Relaxed surfaces of Mg2SeS3 (P21)

Miller indices refer to the conventional cell with roughly a = 6.2 Å, b = 6.2 Å, c = 6.2 Å, beta = 90.2°. A slab's termination, or an adsorbate's site, needn't be the most stable one. Unless it was free, the lattice is the bulk crystal's, which may come from another functional.

A (001) slab (8 Mg, 12 S and 4 Se atoms), relaxed in r2SCAN+rVV10:
24
Lattice="6.1773 0 0 0 6.1748 0 0 0 24.8984" pbc="T T F"
Se 2.44 2.41 6.979
S 0.604 5.501 7.216
Mg 0.053 3.131 8.003
Mg 2.972 6.166 7.98
S 3.713 3.722 8.303
S 5.547 0.612 8.351
S 2.412 0.705 10.293
S 0.608 3.768 10.348
Mg 6.175 0.094 10.847
Mg 3.116 3.111 10.752
S 5.555 2.542 11.527
Se 3.701 5.584 11.575
Se 2.415 2.496 13.324
S 0.56 5.629 13.372
Mg 3 0.024 14.147
Mg 6.117 3.181 14.052
S 5.507 0.681 14.55
S 3.703 3.792 14.605
S 0.568 3.699 16.548
S 2.403 0.634 16.596
Mg 6.062 0.043 16.896
Mg 3.143 3.078 16.919
S 5.511 2.414 17.682
Se 3.675 5.497 17.919

A (001) slab (8 Mg, 12 S and 4 Se atoms), relaxed in r2SCAN+rVV10:
24
Lattice="6.1773 0 0 0 6.1748 0 0 0 24.8786" pbc="T T F"
S 2.389 0.76 7.036
S 0.603 3.832 7.171
Mg 2.953 3.065 7.835
Mg 0.16 0.056 7.969
S 5.54 2.551 8.305
Se 3.711 5.595 8.261
Se 2.382 2.424 10.285
S 0.572 5.556 10.352
Mg 6.033 3.089 10.86
Mg 3.091 6.098 10.908
S 5.529 0.609 11.538
S 3.67 3.711 11.571
S 2.414 0.623 13.307
S 0.555 3.697 13.341
Mg 0.051 0.002 14.019
Mg 2.994 3.011 13.97
S 5.512 2.468 14.527
Se 3.702 5.511 14.593
Se 2.374 2.508 16.618
S 0.544 5.638 16.573
Mg 5.925 3.144 16.91
Mg 3.132 6.152 17.043
S 5.482 0.744 17.707
S 3.695 3.847 17.843

A (010) slab (8 Mg, 12 S and 4 Se atoms), relaxed in r2SCAN+rVV10 with the first 12 atoms held:
24
Lattice="6.1773 0 0 0.031 6.1818 0 0 0 24.8614" pbc="T T F"
Se 3.75 0.893 10.247
S 0.622 5.228 10.291
Mg 3.105 4.551 10.846
Mg 0.07 1.559 10.917
S 2.461 2.188 11.527
S 5.588 4.02 11.512
Se 2.458 5.289 13.335
S 5.586 0.954 13.379
Mg 3.104 1.631 13.934
Mg 6.138 4.622 14.005
S 0.62 2.162 14.599
S 3.747 3.993 14.614
Se 2.336 5.255 6.959
S 5.428 0.909 7.182
Mg 3.018 1.516 7.849
Mg 6.094 4.711 7.961
S 0.53 2.143 8.326
S 3.648 3.989 8.289
S 0.536 5.219 16.543
Se 3.646 0.896 16.583
Mg 0.017 1.654 16.969
Mg 3.023 4.458 16.964
S 5.445 3.992 17.705
S 2.306 2.202 17.825

A (100) slab (8 Mg, 12 S and 4 Se atoms), relaxed in r2SCAN+rVV10 with the first 12 atoms held:
24
Lattice="6.1748 0 0 0 6.1819 0 0 0 24.8521" pbc="T T F"
S 0.646 2.134 10.296
S 2.513 5.2 10.31
Mg 3.139 1.529 10.843
Mg 0.052 4.591 10.968
S 5.601 0.92 11.501
S 3.734 3.986 11.515
Se 2.469 0.849 13.337
S 0.661 3.95 13.356
Mg 6.156 1.584 13.987
Mg 3.068 4.505 14.001
S 3.749 2.139 14.633
Se 5.557 5.24 14.651
Se 2.492 0.756 7.001
S 0.676 3.824 7.084
Mg 0.096 1.545 7.932
Mg 2.952 4.48 7.953
S 3.742 2.069 8.343
Se 5.567 5.164 8.348
S 0.641 2.015 16.604
S 2.512 5.087 16.608
Mg 3.209 1.43 16.959
Mg 6.14 4.493 17.055
S 5.564 0.735 17.726
S 3.753 3.816 17.757
